Relaxed surfaces of TaS2 (P63/mmc)

Miller indices refer to the conventional cell with roughly a = 3.3 Å, c = 12.1 Å. A slab's termination, or an adsorbate's site, needn't be the most stable one. Unless it was free, the lattice is the bulk crystal's, which may come from another functional.

A (0001) slab (16 S and 8 Ta atoms), relaxed in RPBE:
24
Lattice="3.3251 0 0 0 11.5097 0 0 0 24.1512" pbc="T T F"
S 1.663 0.961 6.492
S 0 3.838 6.492
S 1.663 6.716 6.492
S 0 9.592 6.492
Ta 0 0.001 8.071
Ta 1.663 2.879 8.071
Ta 0 5.756 8.071
Ta 1.663 8.634 8.071
S 1.663 0.96 9.65
S 0 3.838 9.65
S 1.663 6.715 9.65
S 0 9.593 9.65
S 0 1.917 14.501
S 1.663 4.794 14.501
S 0 7.672 14.501
S 1.663 10.549 14.501
Ta 1.663 2.876 16.08
Ta 0 5.753 16.08
Ta 1.663 8.631 16.08
Ta 0 11.508 16.08
S 0 1.917 17.659
S 1.663 4.795 17.66
S 0 7.672 17.659
S 1.663 10.55 17.66

A (0001) slab with O added as an adsorbate (1 O, 32 S and 16 Ta atoms), relaxed in RPBE with the first 24 atoms held:
49
Lattice="6.6502 0 0 0 11.5097 0 0 0 24.1512" pbc="T T F"
S 1.663 0.961 5.242
S 4.988 0.961 5.242
S 0 3.838 5.242
S 3.325 3.838 5.242
S 1.663 6.716 5.242
S 4.988 6.716 5.242
S 0 9.592 5.242
S 3.325 9.592 5.242
Ta 0 0.001 6.821
Ta 3.325 0.001 6.821
Ta 1.663 2.879 6.821
Ta 4.988 2.879 6.821
Ta 0 5.756 6.821
Ta 3.325 5.756 6.821
Ta 1.663 8.634 6.821
Ta 4.988 8.634 6.821
S 1.663 0.96 8.4
S 4.988 0.96 8.4
S 0 3.838 8.4
S 3.325 3.838 8.4
S 1.663 6.715 8.4
S 4.988 6.715 8.4
S 0 9.593 8.4
S 3.325 9.593 8.4
S 3.324 1.89 13.232
S 1.651 4.828 13.234
S 4.998 4.828 13.234
S 6.649 7.673 13.226
S 1.686 10.529 13.245
S 4.962 10.53 13.245
S 3.324 7.68 13.284
S 6.649 1.911 13.433
Ta 1.769 2.976 14.828
Ta 4.879 2.976 14.829
Ta 3.324 5.739 14.842
Ta 6.649 5.788 14.837
Ta 1.617 8.603 14.843
Ta 5.031 8.603 14.843
Ta 6.649 11.368 14.832
Ta 3.324 11.501 14.832
S -0.001 1.906 16.266
S 3.324 1.903 16.425
S 1.648 4.811 16.435
S 5.001 4.811 16.435
S 3.324 7.68 16.401
S 1.678 10.541 16.427
S 4.97 10.541 16.427
S 6.649 7.663 16.456
O 6.649 1.904 17.77

A (0001) slab with O added as an adsorbate (1 O, 32 S and 16 Ta atoms), relaxed in RPBE with the first 24 atoms held:
49
Lattice="6.6502 0 0 0 11.5097 0 0 0 24.1512" pbc="T T F"
S 1.663 0.961 5.242
S 4.988 0.961 5.242
S 0 3.838 5.242
S 3.325 3.838 5.242
S 1.663 6.716 5.242
S 4.988 6.716 5.242
S 0 9.592 5.242
S 3.325 9.592 5.242
Ta 0 0.001 6.821
Ta 3.325 0.001 6.821
Ta 1.663 2.879 6.821
Ta 4.988 2.879 6.821
Ta 0 5.756 6.821
Ta 3.325 5.756 6.821
Ta 1.663 8.634 6.821
Ta 4.988 8.634 6.821
S 1.663 0.96 8.4
S 4.988 0.96 8.4
S 0 3.838 8.4
S 3.325 3.838 8.4
S 1.663 6.715 8.4
S 4.988 6.715 8.4
S 0 9.593 8.4
S 3.325 9.593 8.4
S 3.414 1.997 13.205
S 6.562 1.997 13.205
S 1.663 10.38 13.185
S 1.663 4.793 13.285
S 4.988 4.823 13.306
S 3.346 7.653 13.31
S 6.63 7.653 13.31
S 4.988 10.55 13.269
Ta 3.409 0.029 14.871
Ta 6.566 0.029 14.871
O 1.663 0.905 14.87
Ta 4.988 2.822 14.87
Ta 1.663 2.891 14.871
Ta 0.003 5.753 14.871
Ta 3.322 5.753 14.871
Ta 4.988 8.649 14.871
Ta 1.663 8.715 14.871
S 4.988 4.823 16.435
S 3.346 7.653 16.432
S 6.63 7.653 16.432
S 3.414 1.997 16.536
S 6.562 1.997 16.536
S 1.663 4.793 16.457
S 4.988 10.55 16.472
S 1.663 10.381 16.556

A (0001) slab with CO added as an adsorbate (1 C, 1 O, 32 S and 16 Ta atoms), relaxed in RPBE with the first 24 atoms held:
50
Lattice="6.6502 0 0 0 11.5097 0 0 0 24.1512" pbc="T T F"
S 1.663 0.961 5.242
S 4.988 0.961 5.242
S 0 3.838 5.242
S 3.325 3.838 5.242
S 1.663 6.716 5.242
S 4.988 6.716 5.242
S 0 9.592 5.242
S 3.325 9.592 5.242
Ta 0 0.001 6.821
Ta 3.325 0.001 6.821
Ta 1.663 2.879 6.821
Ta 4.988 2.879 6.821
Ta 0 5.756 6.821
Ta 3.325 5.756 6.821
Ta 1.663 8.634 6.821
Ta 4.988 8.634 6.821
S 1.663 0.96 8.4
S 4.988 0.96 8.4
S 0 3.838 8.4
S 3.325 3.838 8.4
S 1.663 6.715 8.4
S 4.988 6.715 8.4
S 0 9.593 8.4
S 3.325 9.593 8.4
S 0 1.915 13.2
S 3.323 1.914 13.196
S 1.661 4.792 13.196
S 4.988 4.793 13.2
S 3.325 7.671 13.199
S 6.648 7.669 13.195
S 1.663 10.547 13.199
S 4.986 10.546 13.195
Ta 3.327 0 14.777
Ta 1.665 2.878 14.777
Ta 4.983 2.874 14.777
Ta 0.003 5.756 14.777
Ta 3.321 5.753 14.776
Ta 1.658 8.628 14.777
Ta 4.99 8.632 14.776
Ta 6.646 11.505 14.776
S 0 1.915 16.354
S 3.323 1.914 16.358
S 1.661 4.792 16.358
S 4.987 4.793 16.354
S 3.325 7.671 16.354
S 6.648 7.669 16.358
S 1.663 10.547 16.354
S 4.986 10.546 16.358
O 0.235 4.075 20.474
C 6.01 3.361 20.623

A (0001) slab (32 S and 16 Ta atoms), relaxed in RPBE with the first 24 atoms held:
48
Lattice="6.6502 0 0 0 11.5097 0 0 0 24.1512" pbc="T T F"
S 1.663 0.961 5.242
S 4.988 0.961 5.242
S 0 3.838 5.242
S 3.325 3.838 5.242
S 1.663 6.716 5.242
S 4.988 6.716 5.242
S 0 9.592 5.242
S 3.325 9.592 5.242
Ta 0 0.001 6.821
Ta 3.325 0.001 6.821
Ta 1.663 2.879 6.821
Ta 4.988 2.879 6.821
Ta 0 5.756 6.821
Ta 3.325 5.756 6.821
Ta 1.663 8.634 6.821
Ta 4.988 8.634 6.821
S 1.663 0.96 8.4
S 4.988 0.96 8.4
S 0 3.838 8.4
S 3.325 3.838 8.4
S 1.663 6.715 8.4
S 4.988 6.715 8.4
S 0 9.593 8.4
S 3.325 9.593 8.4
S 0 1.915 13.2
S 3.323 1.914 13.196
S 1.661 4.792 13.196
S 4.988 4.793 13.2
S 3.325 7.671 13.199
S 6.648 7.669 13.195
S 1.663 10.547 13.199
S 4.986 10.546 13.195
Ta 3.327 0 14.777
Ta 1.665 2.878 14.777
Ta 4.983 2.874 14.777
Ta 0.003 5.756 14.777
Ta 3.321 5.753 14.776
Ta 1.658 8.628 14.777
Ta 4.99 8.632 14.776
Ta 6.646 11.505 14.776
S 0 1.915 16.354
S 3.323 1.914 16.358
S 1.661 4.792 16.358
S 4.987 4.793 16.354
S 3.325 7.671 16.354
S 6.648 7.669 16.358
S 1.663 10.547 16.354
S 4.986 10.546 16.358

A (0001) slab with N added as an adsorbate (1 N, 32 S and 16 Ta atoms), relaxed in RPBE with the first 24 atoms held:
49
Lattice="6.6502 0 0 0 11.5097 0 0 0 24.1512" pbc="T T F"
S 1.663 0.961 5.242
S 4.988 0.961 5.242
S 0 3.838 5.242
S 3.325 3.838 5.242
S 1.663 6.716 5.242
S 4.988 6.716 5.242
S 0 9.592 5.242
S 3.325 9.592 5.242
Ta 0 0.001 6.821
Ta 3.325 0.001 6.821
Ta 1.663 2.879 6.821
Ta 4.988 2.879 6.821
Ta 0 5.756 6.821
Ta 3.325 5.756 6.821
Ta 1.663 8.634 6.821
Ta 4.988 8.634 6.821
S 1.663 0.96 8.4
S 4.988 0.96 8.4
S 0 3.838 8.4
S 3.325 3.838 8.4
S 1.663 6.715 8.4
S 4.988 6.715 8.4
S 0 9.593 8.4
S 3.325 9.593 8.4
S 1.624 4.845 13.182
S 4.942 4.801 13.188
S 0.045 7.711 13.236
S 3.359 7.704 13.217
S 3.372 1.936 13.25
S 6.605 1.903 13.276
S 1.714 10.545 13.282
S 5.172 10.582 13.328
Ta 4.932 2.895 14.791
Ta 1.509 3.025 14.814
Ta 3.317 5.786 14.763
Ta 6.564 5.776 14.778
Ta 1.718 8.645 14.846
Ta 5.006 8.577 14.832
Ta 3.455 11.325 14.871
Ta 0.151 0.048 15.042
N 2.021 1.156 15.322
S 4.91 4.821 16.368
S 1.61 4.881 16.375
S 0.022 7.645 16.393
S 3.368 7.627 16.405
S 3.162 1.836 16.483
S 6.406 2.051 16.531
S 5.101 10.497 16.488
S 1.748 10.319 16.589

A (0001) slab with N added as an adsorbate (1 N, 32 S and 16 Ta atoms), relaxed in RPBE with the first 24 atoms held:
49
Lattice="6.6502 0 0 0 11.5097 0 0 0 24.1512" pbc="T T F"
S 1.663 0.961 5.242
S 4.988 0.961 5.242
S 0 3.838 5.242
S 3.325 3.838 5.242
S 1.663 6.716 5.242
S 4.988 6.716 5.242
S 0 9.592 5.242
S 3.325 9.592 5.242
Ta 0 0.001 6.821
Ta 3.325 0.001 6.821
Ta 1.663 2.879 6.821
Ta 4.988 2.879 6.821
Ta 0 5.756 6.821
Ta 3.325 5.756 6.821
Ta 1.663 8.634 6.821
Ta 4.988 8.634 6.821
S 1.663 0.96 8.4
S 4.988 0.96 8.4
S 0 3.838 8.4
S 3.325 3.838 8.4
S 1.663 6.715 8.4
S 4.988 6.715 8.4
S 0 9.593 8.4
S 3.325 9.593 8.4
S 6.623 1.892 13.245
S 1.668 4.779 13.239
S 5.003 4.815 13.215
S 3.31 1.902 13.266
S 0.003 7.666 13.269
S 3.32 7.682 13.261
S 1.67 10.532 13.313
S 4.947 10.54 13.318
Ta 1.639 2.879 14.801
Ta 4.981 2.949 14.807
Ta 0.016 5.714 14.836
Ta 3.344 5.743 14.818
Ta 3.264 0.032 14.891
Ta 6.646 0.009 14.863
Ta 1.65 8.548 14.875
Ta 4.985 8.587 14.859
S 6.482 1.861 16.406
S 5.007 4.817 16.416
S 3.333 7.645 16.442
S 6.646 7.638 16.449
S 1.637 10.515 16.446
S 4.95 10.515 16.429
S 3.36 2.049 16.539
S 1.768 4.817 16.512
N 1.859 3.016 16.929

A (0001) slab with H added as an adsorbate (1 H, 32 S and 16 Ta atoms), relaxed in RPBE with the first 24 atoms held:
49
Lattice="6.6502 0 0 0 11.5097 0 0 0 24.1512" pbc="T T F"
S 1.663 0.961 5.242
S 4.988 0.961 5.242
S 0 3.838 5.242
S 3.325 3.838 5.242
S 1.663 6.716 5.242
S 4.988 6.716 5.242
S 0 9.592 5.242
S 3.325 9.592 5.242
Ta 0 0.001 6.821
Ta 3.325 0.001 6.821
Ta 1.663 2.879 6.821
Ta 4.988 2.879 6.821
Ta 0 5.756 6.821
Ta 3.325 5.756 6.821
Ta 1.663 8.634 6.821
Ta 4.988 8.634 6.821
S 1.663 0.96 8.4
S 4.988 0.96 8.4
S 0 3.838 8.4
S 3.325 3.838 8.4
S 1.663 6.715 8.4
S 4.988 6.715 8.4
S 0 9.593 8.4
S 3.325 9.593 8.4
S 3.324 1.899 13.23
S 1.651 4.82 13.235
S 4.998 4.82 13.235
S 6.649 7.657 13.239
S 1.682 10.539 13.236
S 4.967 10.539 13.236
S 3.324 7.675 13.297
S 6.65 1.914 13.423
Ta 1.78 2.964 14.831
Ta 4.869 2.964 14.83
Ta 3.324 5.707 14.838
Ta 6.649 5.762 14.832
Ta 1.614 8.641 14.837
Ta 5.035 8.641 14.836
Ta 6.649 11.365 14.826
Ta 3.324 11.507 14.823
S 6.649 1.919 16.271
S 3.324 1.903 16.439
S 1.652 4.819 16.44
S 4.997 4.819 16.44
S 3.324 7.674 16.379
S 6.649 7.652 16.435
S 1.682 10.545 16.43
S 4.966 10.545 16.43
H 0 1.916 17.634

A (0001) slab with H added as an adsorbate (1 H, 32 S and 16 Ta atoms), relaxed in RPBE with the first 24 atoms held:
49
Lattice="6.6502 0 0 0 11.5097 0 0 0 24.1512" pbc="T T F"
S 1.663 0.961 5.242
S 4.988 0.961 5.242
S 0 3.838 5.242
S 3.325 3.838 5.242
S 1.663 6.716 5.242
S 4.988 6.716 5.242
S 0 9.592 5.242
S 3.325 9.592 5.242
Ta 0 0.001 6.821
Ta 3.325 0.001 6.821
Ta 1.663 2.879 6.821
Ta 4.988 2.879 6.821
Ta 0 5.756 6.821
Ta 3.325 5.756 6.821
Ta 1.663 8.634 6.821
Ta 4.988 8.634 6.821
S 1.663 0.96 8.4
S 4.988 0.96 8.4
S 0 3.838 8.4
S 3.325 3.838 8.4
S 1.663 6.715 8.4
S 4.988 6.715 8.4
S 0 9.593 8.4
S 3.325 9.593 8.4
S 0 1.874 13.238
S 1.692 4.816 13.229
S 4.958 4.816 13.229
S 3.325 7.667 13.248
S 3.325 1.917 13.282
S 0 7.67 13.283
S 1.655 10.55 13.25
S 4.995 10.55 13.25
Ta 1.638 2.904 14.837
Ta 5.012 2.904 14.837
H 0 3.834 14.837
Ta 0 5.718 14.837
Ta 3.325 5.765 14.837
Ta 1.692 8.643 14.836
Ta 4.958 8.643 14.836
Ta 0 11.491 14.836
Ta 3.325 11.474 14.836
S 0 1.874 16.436
S 3.325 1.917 16.391
S 1.692 4.816 16.445
S 4.958 4.816 16.445
S 0 7.67 16.39
S 3.325 7.667 16.425
S 1.655 10.55 16.423
S 4.995 10.55 16.423
